Relaxed structures: BaSrBiAt

One point defect at a time was put into BaSrBiAt: Sr vacancy; Ba-on-Sr antisite. The perfect cell has 28 atoms. Its lattice was held, and the atoms relaxed.

BaSrBiAt (R3m), relaxed in r2SCAN+D3(BJ):
{"group": "R3m", "cell": {"a": 5.026, "c": 24.534}, "sites": [["At", "3a", 0, 0, 0.2329], ["Ba", "3a", 0, 0, 0.9989], ["Bi", "3a", 0, 0, 0.7409], ["Sr", "3a", 0, 0, 0.4739]]}

A neutral Sr vacancy in BaSrBiAt (R3m), 28-atom cell, spin-polarized, relaxed in HSE06:
{"group": "R3", "cell": {"a": 13.382, "c": 24.822}, "sites": [["At", "3a", 0, 0, 0.1949], ["At", "9b", 0.0482, 0.7981, 0.8608], ["At", "9b", 0.1417, 0.429, 0.1958], ["Ba", "3a", 0, 0, 0.4297], ["Ba", "9b", 0.0475, 0.8072, 0.096], ["Ba", "9b", 0.1443, 0.4315, 0.4322], ["Bi", "3a", 0, 0, 0.6882], ["Bi", "9b", 0.0536, 0.814, 0.3553], ["Bi", "9b", 0.1445, 0.4308, 0.6868], ["Sr", "9b", 0.044, 0.8065, 0.6212], ["Sr", "9b", 0.1486, 0.4287, 0.9545]]}

A neutral Sr vacancy in BaSrBiAt (R3m), 28-atom cell, spin-polarized, relaxed in PBEsol:
{"group": "R3", "cell": {"a": 13.192, "c": 24.211}, "sites": [["At", "3a", 0, 0, 0.623], ["At", "9b", 0.0462, 0.8, 0.2905], ["At", "9b", 0.142, 0.4283, 0.6246], ["Ba", "3a", 0, 0, 0.8598], ["Ba", "9b", 0.0468, 0.8067, 0.5256], ["Ba", "9b", 0.1425, 0.4317, 0.8622], ["Bi", "3a", 0, 0, 0.1169], ["Bi", "9b", 0.0548, 0.8147, 0.7839], ["Bi", "9b", 0.1443, 0.4317, 0.1148], ["Sr", "9b", 0.0453, 0.8074, 0.0481], ["Sr", "9b", 0.1488, 0.4283, 0.3811]]}

A neutral Sr vacancy in BaSrBiAt (R3m), 28-atom cell, spin-polarized, relaxed in r2SCAN:
{"group": "R3", "cell": {"a": 13.382, "c": 24.811}, "sites": [["At", "3a", 0, 0, 0.6233], ["At", "9b", 0.0478, 0.7996, 0.29], ["At", "9b", 0.1419, 0.4288, 0.6244], ["Ba", "3a", 0, 0, 0.8585], ["Ba", "9b", 0.0473, 0.8071, 0.5247], ["Ba", "9b", 0.1442, 0.4316, 0.8611], ["Bi", "3a", 0, 0, 0.1166], ["Bi", "9b", 0.0536, 0.8139, 0.7837], ["Bi", "9b", 0.1434, 0.4297, 0.1155], ["Sr", "9b", 0.0443, 0.8067, 0.0493], ["Sr", "9b", 0.1485, 0.4288, 0.3826]]}

A neutral Sr vacancy in BaSrBiAt (R3m), 28-atom cell, spin-polarized, relaxed in r2SCAN+D3(BJ):
{"group": "R3", "cell": {"a": 13.297, "c": 24.534}, "sites": [["At", "3a", 0, 0, 0.1948], ["At", "9b", 0.0467, 0.8015, 0.8621], ["At", "9b", 0.1418, 0.4284, 0.196], ["Ba", "3a", 0, 0, 0.4306], ["Ba", "9b", 0.047, 0.8066, 0.0968], ["Ba", "9b", 0.1434, 0.4318, 0.4328], ["Bi", "3a", 0, 0, 0.6876], ["Bi", "9b", 0.054, 0.8142, 0.3551], ["Bi", "9b", 0.1448, 0.4317, 0.6864], ["Sr", "9b", 0.0446, 0.8067, 0.6201], ["Sr", "9b", 0.1486, 0.4284, 0.9533]]}

A neutral Ba-on-Sr antisite in BaSrBiAt (R3m), 28-atom cell, relaxed in HSE06:
{"group": "R3", "cell": {"a": 13.382, "c": 24.822}, "sites": [["At", "3a", 0, 0, 0.1956], ["At", "9b", 0.0501, 0.8028, 0.8605], ["At", "9b", 0.1432, 0.4293, 0.1959], ["Ba", "3a", 0, 0, 0.4293], ["Ba", "3a", 0, 0, 0.9493], ["Ba", "9b", 0.0488, 0.8112, 0.0953], ["Ba", "9b", 0.1435, 0.4274, 0.4296], ["Bi", "3a", 0, 0, 0.6895], ["Bi", "9b", 0.0467, 0.8092, 0.3549], ["Bi", "9b", 0.1412, 0.4258, 0.6883], ["Sr", "9b", 0.0464, 0.81, 0.6231], ["Sr", "9b", 0.1427, 0.4298, 0.956]]}

A neutral Ba-on-Sr antisite in BaSrBiAt (R3m), 28-atom cell, relaxed in PBEsol:
{"group": "R3", "cell": {"a": 13.192, "c": 24.211}, "sites": [["At", "3a", 0, 0, 0.6245], ["At", "9b", 0.0503, 0.8025, 0.2893], ["At", "9b", 0.143, 0.4292, 0.6246], ["Ba", "3a", 0, 0, 0.3766], ["Ba", "3a", 0, 0, 0.8592], ["Ba", "9b", 0.0494, 0.8117, 0.5253], ["Ba", "9b", 0.144, 0.4277, 0.8597], ["Bi", "3a", 0, 0, 0.1179], ["Bi", "9b", 0.0467, 0.8091, 0.7836], ["Bi", "9b", 0.1416, 0.4257, 0.1169], ["Sr", "9b", 0.0464, 0.8098, 0.0498], ["Sr", "9b", 0.1425, 0.4297, 0.383]]}

A neutral Ba-on-Sr antisite in BaSrBiAt (R3m), 28-atom cell, relaxed in r2SCAN:
{"group": "R3", "cell": {"a": 13.382, "c": 24.811}, "sites": [["At", "3a", 0, 0, 0.6243], ["At", "9b", 0.0502, 0.8025, 0.2893], ["At", "9b", 0.1431, 0.4292, 0.6246], ["Ba", "3a", 0, 0, 0.3776], ["Ba", "3a", 0, 0, 0.8582], ["Ba", "9b", 0.0491, 0.8114, 0.5241], ["Ba", "9b", 0.1437, 0.4276, 0.8586], ["Bi", "3a", 0, 0, 0.1179], ["Bi", "9b", 0.0467, 0.8092, 0.7834], ["Bi", "9b", 0.1411, 0.4255, 0.1168], ["Sr", "9b", 0.0463, 0.8099, 0.0513], ["Sr", "9b", 0.1427, 0.4299, 0.3843]]}

A neutral Ba-on-Sr antisite in BaSrBiAt (R3m), 28-atom cell, relaxed in r2SCAN+D3(BJ):
{"group": "R3", "cell": {"a": 13.297, "c": 24.534}, "sites": [["At", "3a", 0, 0, 0.1958], ["At", "9b", 0.0503, 0.8022, 0.8608], ["At", "9b", 0.1431, 0.4292, 0.1962], ["Ba", "3a", 0, 0, 0.4302], ["Ba", "3a", 0, 0, 0.9485], ["Ba", "9b", 0.0493, 0.8116, 0.096], ["Ba", "9b", 0.1438, 0.4276, 0.4307], ["Bi", "3a", 0, 0, 0.6893], ["Bi", "9b", 0.0467, 0.8092, 0.3548], ["Bi", "9b", 0.1411, 0.4253, 0.6881], ["Sr", "9b", 0.0462, 0.8099, 0.622], ["Sr", "9b", 0.1427, 0.4299, 0.955]]}
